Relaxed crystal structures

Tl2ZnI4 (P21/m), relaxed in r2SCAN+rVV10:
{"group": "P2_1/m", "cell": {"a": 7.581, "b": 7.889, "c": 9.516, "beta": 108.41}, "sites": [["Tl", "2e", 0.7793, 0.25, 0.4497], ["Tl", "2e", 0.7439, 0.25, 0.9288], ["Zn", "2e", 0.2155, 0.25, 0.2963], ["I", "2e", 0.3975, 0.25, 0.5783], ["I", "2e", 0.4197, 0.25, 0.1229], ["I", "4f", 0.9851, 0.9937, 0.2321]]}

ZnAu2I4 (I41/a), relaxed in r2SCAN+rVV10:
{"group": "I4_1/a", "origin": 1, "cell": {"a": 5.973, "c": 28.073}, "sites": [["Zn", "4a", 0, 0, 0], ["Au", "8c", 0, 0.25, 0.125], ["I", "16f", 0.2679, 0.2491, 0.0523]]}

BeAu2I4 (I41/a), relaxed in r2SCAN+rVV10:
{"group": "I4_1/a", "origin": 1, "cell": {"a": 5.901, "c": 28.036}, "sites": [["Be", "4a", 0, 0, 0], ["Au", "8c", 0, 0.25, 0.125], ["I", "16f", 0.2495, 0.2343, 0.0488]]}

Cu2BeI4 (I41/a), relaxed in r2SCAN+rVV10:
{"group": "I4_1/a", "origin": 1, "cell": {"a": 5.852, "c": 26.402}, "sites": [["Be", "4a", 0, 0, 0], ["Cu", "8c", 0, 0.25, 0.125], ["I", "16f", 0.2525, 0.2324, 0.0525]]}

CdAu2I4 (I41/a), relaxed in r2SCAN+rVV10:
{"group": "I4_1/a", "origin": 1, "cell": {"a": 6.139, "c": 27.382}, "sites": [["Cd", "4a", 0, 0, 0], ["Au", "8c", 0, 0.25, 0.125], ["I", "16f", 0.2865, 0.2598, 0.0557]]}

BaAu2I4 (I41/a), relaxed in r2SCAN+rVV10:
{"group": "I4_1/a", "origin": 1, "cell": {"a": 7.835, "c": 17.182}, "sites": [["Ba", "4b", 0, 0, 0.5], ["Au", "8c", 0, 0.25, 0.125], ["I", "16f", 0.287, 0.1328, 0.074]]}

MgAu2I4 (I41/a), relaxed in r2SCAN+rVV10:
{"group": "I4_1/a", "origin": 1, "cell": {"a": 6.16, "c": 26.968}, "sites": [["Mg", "4a", 0, 0, 0], ["Au", "8c", 0, 0.25, 0.125], ["I", "16f", 0.2832, 0.2534, 0.0542]]}
